Relaxed point defects in Sr2SnO4 (Cmce)

Each is one defect in a periodic cell, named by the atoms that it adds and removes. Nearby atoms may have rearranged, and its site needn't be the most stable one. Unless it was free, the lattice is the bulk crystal's, which may come from another functional.

One interstitial Cu atom (CuO48Sn12Sr24, charge +1), loosely relaxed in r2SCAN:
85
Lattice="0 0 -11.6118 8.5783 6.2671 -5.8059 8.5783 -6.2671 -5.8059" pbc="T T T"
O 15.771 -0.043 -21.687
O 14.173 2.028 -20.47
Sn 14.274 -0.024 -20.321
O 12.678 0.061 -19.023
O 15.601 0.251 -18.745
Sr 13.826 1.897 -17.773
O 11.353 -2.104 -17.693
Sr 14.314 -1.86 -17.492
Sn 11.368 -0.083 -17.424
Sn 8.548 6.231 -17.387
O 8.703 -4.248 -17.266
Sr 8.52 1.828 -17.341
O 11.375 1.997 -17.229
O 12.914 -0.207 -16.084
O 7.186 -0.143 -16.02
O 15.771 -0.375 -15.889
O 10.059 -0.25 -15.876
O 14.236 2.056 -14.934
O 8.633 2.025 -14.778
Sr 8.578 -4.439 -14.59
Sr 5.686 1.823 -14.584
Sr 11.359 1.834 -14.623
Sr 5.739 -1.836 -14.466
Sn 8.563 -0.01 -14.505
Sn 14.284 -0.013 -14.548
Sr 11.484 -1.859 -14.427
Sr 8.568 4.399 -14.444
O 8.475 -2.057 -14.272
O 5.774 4.215 -14.285
O 14.175 -2.041 -14.21
O 12.802 0.283 -13.156
O 7.097 0.209 -13.1
O 4.263 0.224 -13.029
O 9.935 0.16 -12.995
O 15.678 0.251 -13.039
O 5.609 -2.03 -11.909
O 11.413 -2.046 -11.873
O 8.556 4.209 -11.925
Sr 14.302 -1.871 -11.686
Sr 2.854 -1.824 -11.65
Sr 8.632 -1.806 -11.705
Sn 5.707 -0.009 -11.604
Sn 11.436 -0.004 -11.622
Sn 8.548 6.23 -11.568
Sr 2.891 1.809 -11.481
Sr 8.54 1.837 -11.534
Sr 14.216 1.824 -11.498
O 5.731 2.029 -11.315
O 11.441 2.026 -11.334
O 8.673 -4.221 -11.223
O 12.95 -0.223 -10.262
Cu 7.157 -4.026 -10.192
O 7.193 -0.253 -10.221
O 1.42 -0.226 -10.152
O 4.302 -0.182 -10.099
O 10.063 -0.219 -10.086
O 8.593 2.021 -8.969
O 2.839 2.025 -8.941
Sr 5.648 1.844 -8.766
Sr 11.32 1.816 -8.803
Sr 11.467 -1.851 -8.664
Sn 2.819 -0.015 -8.676
Sn 8.545 -0.022 -8.701
Sr 5.697 -1.81 -8.612
Sr 8.593 4.404 -8.596
O 2.81 -2.053 -8.437
O 8.539 -2.047 -8.389
Sr 8.943 -4.372 -8.309
O 1.335 0.243 -7.262
O 7.028 0.21 -7.335
O 4.193 0.151 -7.182
O 9.859 0.164 -7.152
O 5.72 -2.057 -6.031
O 8.402 4.21 -6
Sr 2.846 -1.865 -5.874
Sr 8.556 -1.837 -5.825
Sn 5.692 -0.005 -5.804
Sr 2.829 1.823 -5.697
O 5.659 2.031 -5.54
O 1.459 -0.264 -4.356
O 4.322 -0.207 -4.303
O 2.816 1.99 -3.087
Sn 2.879 -0.078 -2.885
O 2.898 -2.099 -2.617
O 1.463 -0.007 -1.381

One interstitial Cu atom (CuO48Sn12Sr24, charge +3), loosely relaxed in r2SCAN:
85
Lattice="0 0 -11.6118 8.5783 6.2671 -5.8059 8.5783 -6.2671 -5.8059" pbc="T T T"
O 15.632 -0.355 -21.843
Sn 14.242 0.065 -20.287
O 14.172 -1.961 -19.911
O 15.749 0.203 -18.875
O 12.862 0.612 -18.749
O 11.59 -1.95 -17.611
Sn 11.428 0.072 -17.389
O 9.055 4.096 -17.447
Sn 8.598 6.167 -17.404
Sr 14.201 -1.843 -17.334
Sr 8.508 1.738 -17.326
O 8.536 -4.346 -17.229
Sr 14.484 1.845 -17.23
O 11.061 2.419 -16.726
O 9.93 -0.181 -16.054
O 15.67 -0.171 -15.997
Cu 10.24 3.968 -16.023
O 7.072 -0.07 -15.928
O 12.797 0.158 -15.898
O 11.186 -4.274 -14.916
O 5.832 -4.223 -14.887
O 8.551 2.08 -14.674
Sr 8.538 -4.424 -14.587
Sr 5.828 -1.842 -14.603
Sr 5.701 1.86 -14.605
O 14.047 -2.057 -14.5
Sr 11.41 -1.88 -14.517
Sn 8.565 0.023 -14.523
Sn 14.323 -0.037 -14.482
O 11.33 4.158 -14.494
O 8.497 -2.035 -14.398
Sr 11.472 1.745 -14.354
Sr 8.194 4.396 -14.148
O 4.46 0.091 -13.264
O 10.076 0.035 -13.153
O 15.865 -0.311 -13.112
O 7.253 0.198 -12.972
O 12.981 0.154 -12.951
Sr 3.302 -1.915 -12.21
O 5.781 -2.062 -11.918
O 11.494 -2.067 -11.855
Sr 8.554 -1.819 -11.739
Sr 14.126 -1.838 -11.705
Sr 2.971 1.871 -11.655
O 8.619 4.244 -11.682
Sn 8.587 -6.226 -11.585
Sn 5.744 -0.01 -11.621
Sn 11.425 -0.045 -11.617
Sr 8.612 1.815 -11.551
Sr 14.366 1.821 -11.585
O 11.351 2.016 -11.518
O 8.552 -4.193 -11.375
O 5.663 2.016 -11.377
O 4.083 -0.232 -10.38
O 9.927 -0.163 -10.23
O 7.055 -0.254 -10.066
O 12.743 -0.147 -10.046
O 1.204 -0.519 -9.912
O 8.491 2.021 -8.965
Sr 11.394 1.809 -8.95
Sr 5.823 1.835 -8.789
Sr 8.67 4.409 -8.814
Sr 8.607 -4.425 -8.698
O 5.96 -4.264 -8.671
Sn 2.847 0.024 -8.746
Sn 8.588 -0.019 -8.696
Sr 5.759 -1.855 -8.603
Sr 11.403 -1.82 -8.59
O 8.716 -2.035 -8.373
O 4.385 0.092 -7.458
O 10.091 0.343 -7.281
O 1.544 0.118 -7.151
O 7.212 0.094 -7.203
O 5.714 -2.034 -5.973
Sr 8.521 -1.876 -5.812
Sr 2.819 -1.828 -5.788
Sn 5.697 0.018 -5.849
Sr 2.823 1.851 -5.706
O 5.729 2.063 -5.7
O 4.176 -0.046 -4.522
O 1.343 -0.031 -4.251
O 2.865 -2.036 -2.979
Sn 2.883 0.055 -2.952
O 2.889 2.086 -3.036
O 1.601 0.073 -1.312

One interstitial Cu atom (CuO48Sn12Sr24, charge -1), loosely relaxed in r2SCAN:
85
Lattice="0 0 -11.6118 8.5783 6.2671 -5.8059 8.5783 -6.2671 -5.8059" pbc="T T T"
O 15.693 0.008 -21.919
O 14.241 1.997 -20.458
Sn 14.381 -0.085 -20.4
O 13.006 -0.189 -18.969
O 15.895 0.105 -19.028
O 11.21 -2.07 -17.825
Sr 14.48 -1.902 -17.657
Sr 14.635 1.813 -17.653
Sn 11.584 -0.094 -17.382
O 8.702 -4.167 -17.217
Sr 8.669 1.859 -17.233
Cu 12.221 2.081 -16.496
O 10.467 2.979 -16.195
O 15.718 -0.214 -16.091
O 12.96 -0.933 -15.964
O 7.15 -0.318 -15.961
O 10.003 -0.269 -15.901
O 13.811 1.932 -15.15
Sr 8.668 -4.469 -14.672
Sr 8.718 4.319 -14.689
Sn 14.238 -0.074 -14.625
Sr 5.816 1.776 -14.582
Sn 8.557 -0.128 -14.491
O 8.417 1.915 -14.487
O 5.982 4.146 -14.52
Sr 5.709 -1.87 -14.422
Sr 11.349 -1.873 -14.391
O 8.572 -2.15 -14.175
Sr 11.15 1.981 -14.098
O 15.686 0.537 -13.221
O 12.822 0.145 -13.127
O 4.284 0.207 -13.066
O 7.109 -0.02 -13.043
O 9.93 0.061 -12.946
O 8.714 4.192 -11.937
O 5.613 -2.1 -11.845
O 11.458 -2.094 -11.811
Sr 2.775 -1.673 -11.744
Sr 14.383 -1.904 -11.635
Sr 8.627 -1.844 -11.63
Sn 5.702 -0.058 -11.6
Sn 11.465 -0.066 -11.606
Sr 8.506 1.795 -11.591
Sr 2.849 1.881 -11.552
Sr 14.24 1.828 -11.535
O 8.548 -4.247 -11.36
O 5.797 2 -11.413
O 11.483 2.007 -11.424
O 7.144 -0.262 -10.16
O 4.28 -0.217 -10.162
O 12.908 -0.181 -10.202
O 1.419 -0.121 -10.168
O 10.061 -0.168 -10.133
O 8.5 2.048 -9.077
O 2.889 2.067 -9.04
Sr 8.712 -4.424 -8.849
Sr 11.511 1.764 -8.789
Sr 5.802 1.883 -8.807
Sr 5.604 -1.936 -8.717
Sr 11.422 -1.847 -8.672
Sn 2.907 0.048 -8.676
Sn 8.591 0.02 -8.713
Sr 8.53 4.41 -8.673
O 8.648 -2.05 -8.526
O 6.027 4.224 -8.278
O 3.029 -1.907 -8.159
O 10.034 0.314 -7.283
O 4.381 0.405 -7.277
O 7.202 0.171 -7.25
O 1.524 0.349 -7.221
O 5.652 -2.061 -6.132
O 8.381 4.35 -6.14
Sr 8.655 -1.81 -5.957
Sn 8.543 -6.168 -5.913
Sn 0.078 -0.043 -5.866
Sn 5.766 -0.017 -5.835
Sr 2.894 -1.849 -5.731
Sr 2.951 1.83 -5.708
O 5.834 2.005 -5.468
O 1.437 -0.178 -4.351
O 4.321 -0.192 -4.365
O 2.841 2.029 -3.174
Sn 2.894 -0.009 -2.924
O 2.893 -2.072 -2.726
O 1.438 0.17 -1.499

One interstitial Cu atom (CuO48Sn12Sr24, atomic moments summing to 0.7 μB), relaxed in r2SCAN:
85
Lattice="0 0 -11.6118 8.5783 6.2671 -5.8059 8.5783 -6.2671 -5.8059" pbc="T T T"
O 15.695 -0.126 -21.863
Sn 14.319 0.046 -20.369
O 14.353 -2.025 -20.23
O 15.823 0.226 -18.983
O 12.984 0.13 -18.815
O 11.215 -2.059 -17.865
Sr 14.564 -1.77 -17.76
Sn 11.474 -0.075 -17.419
Sr 8.651 1.857 -17.365
Sr 14.339 1.894 -17.408
O 8.534 -4.168 -17.215
O 11.596 1.989 -17.11
O 15.698 -0.182 -16.063
O 9.974 -0.167 -15.985
O 12.834 -0.683 -15.948
O 7.08 -0.22 -15.896
Cu 13.052 -2.805 -15.784
O 11.578 -4.071 -14.883
O 14.134 1.993 -14.886
O 8.582 2.104 -14.871
O 5.727 -4.169 -14.765
Sr 5.714 1.859 -14.678
Sr 8.538 -4.368 -14.642
Sn 14.278 -0.052 -14.57
Sr 11.446 1.893 -14.59
Sr 8.641 4.48 -14.559
Sn 8.539 0.085 -14.502
Sr 5.7 -1.796 -14.39
O 8.555 -1.975 -14.153
Sr 11.13 -1.746 -14.24
O 12.864 0.161 -13.08
O 4.331 0.264 -13.102
O 10.009 0.285 -13.068
O 15.741 0.253 -13.147
O 7.167 0.43 -12.996
O 8.635 4.281 -11.987
O 5.834 -1.963 -11.857
O 11.423 -2.004 -11.766
Sn 8.629 -6.199 -11.657
Sr 2.846 -1.838 -11.652
Sr 14.284 -1.813 -11.658
Sr 2.781 1.864 -11.668
Sr 8.51 -1.788 -11.602
Sn 5.711 0.116 -11.584
Sn 11.443 0.07 -11.608
Sr 14.313 1.861 -11.576
Sr 8.669 1.904 -11.493
O 11.439 2.115 -11.365
O 8.536 -4.173 -11.332
O 5.58 2.194 -11.212
O 4.255 -0.256 -10.22
O 9.982 -0.097 -10.202
O 1.415 -0.032 -10.175
O 7.108 -0.079 -10.078
O 12.843 -0.102 -10.144
O 8.576 2.096 -8.914
Sr 8.605 -4.416 -8.814
Sn 2.897 0.107 -8.758
Sr 11.5 1.878 -8.773
Sr 5.705 -1.851 -8.712
Sr 11.426 -1.822 -8.729
Sn 8.634 0.03 -8.696
Sr 8.577 4.479 -8.624
O 2.778 -1.976 -8.509
O 8.61 -2.024 -8.54
Sr 5.972 1.786 -8.55
O 5.885 4.186 -8.371
O 4.363 0.194 -7.329
O 10.105 0.306 -7.307
O 1.509 0.394 -7.272
O 7.288 0.146 -7.149
O 5.706 -2.06 -6.16
Sr 2.865 -1.791 -5.959
O 8.66 4.264 -6.032
Sn 8.572 -6.214 -5.853
Sr 8.606 -1.809 -5.933
Sn 5.739 -0.04 -5.813
Sr 2.931 1.867 -5.731
O 5.731 2.037 -5.631
O 1.43 -0.206 -4.365
O 4.266 -0.203 -4.411
O 2.879 2.054 -3.205
Sn 2.878 0.004 -2.923
O 2.917 -2.026 -2.58
O 1.424 0.223 -1.499

One interstitial Cu atom (CuO48Sn12Sr24, charge +2, atomic moments summing to 0.9 μB), relaxed in r2SCAN:
85
Lattice="0 0 -11.6118 8.5783 6.2671 -5.8059 8.5783 -6.2671 -5.8059" pbc="T T T"
O 15.614 -0.328 -21.856
Sn 14.249 0.052 -20.296
O 14.209 -1.98 -19.922
O 15.763 0.219 -18.891
O 12.897 0.5 -18.751
O 11.545 -1.929 -17.605
O 8.966 4.096 -17.511
Sr 14.162 -1.819 -17.361
Sn 11.413 0.141 -17.375
Sn 8.621 6.157 -17.385
O 8.563 -4.334 -17.202
Sr 14.447 1.849 -17.247
O 11.193 2.242 -16.886
O 9.898 -0.207 -16.065
O 15.647 -0.187 -16.019
Cu 10.195 3.843 -15.98
O 7.056 -0.065 -15.914
O 12.791 0.032 -15.863
O 11.238 -4.275 -14.886
O 5.785 -4.224 -14.88
O 8.612 2.104 -14.746
Sr 8.571 -4.428 -14.59
Sr 5.809 -1.844 -14.589
Sr 5.689 1.865 -14.615
Sr 11.415 -1.869 -14.529
Sn 8.575 0.039 -14.531
Sn 14.327 -0.035 -14.481
O 14.119 -2.065 -14.4
O 8.486 -2.026 -14.364
Sr 11.531 1.751 -14.377
O 11.379 4.15 -14.407
Sr 8.216 4.417 -14.16
O 4.46 0.1 -13.261
O 10.096 0.069 -13.17
O 15.884 -0.157 -13.126
O 7.264 0.26 -12.978
O 12.999 0.176 -12.932
Sr 3.243 -1.88 -12.133
O 11.493 -2.063 -11.886
O 5.778 -2.047 -11.936
Sr 8.547 -1.822 -11.747
Sr 14.155 -1.842 -11.719
O 8.638 4.248 -11.707
Sn 8.581 -6.227 -11.577
Sn 5.745 0.007 -11.634
Sn 11.429 -0.043 -11.616
Sr 14.403 1.816 -11.578
Sr 2.948 1.882 -11.626
Sr 8.629 1.833 -11.533
O 11.353 2.013 -11.48
O 8.529 -4.192 -11.353
O 5.637 2.033 -11.371
O 4.114 -0.223 -10.357
O 9.912 -0.175 -10.251
O 7.05 -0.252 -10.079
O 12.732 -0.179 -10.037
O 1.205 -0.477 -9.908
O 8.482 2.02 -8.971
Sr 11.428 1.815 -8.918
Sr 5.79 1.827 -8.796
Sr 8.591 -4.427 -8.702
O 5.897 -4.25 -8.745
Sn 2.833 -0.009 -8.742
Sn 8.581 -0.021 -8.708
Sr 8.651 4.406 -8.736
Sr 5.719 -1.845 -8.61
Sr 11.391 -1.812 -8.562
O 8.696 -2.041 -8.389
O 4.375 0.114 -7.438
O 10.089 0.306 -7.319
O 7.203 0.101 -7.211
O 1.537 0.149 -7.133
O 5.727 -2.04 -5.981
Sr 8.545 -1.87 -5.831
Sr 2.812 -1.837 -5.825
Sn 5.693 0.011 -5.847
Sr 8.503 1.748 -5.759
Sr 2.843 1.853 -5.725
O 5.71 2.057 -5.676
O 4.163 -0.076 -4.524
O 1.318 -0.043 -4.223
O 2.904 2.085 -3.059
O 2.862 -2.035 -2.925
Sn 2.878 0.051 -2.947
O 1.616 0.1 -1.302
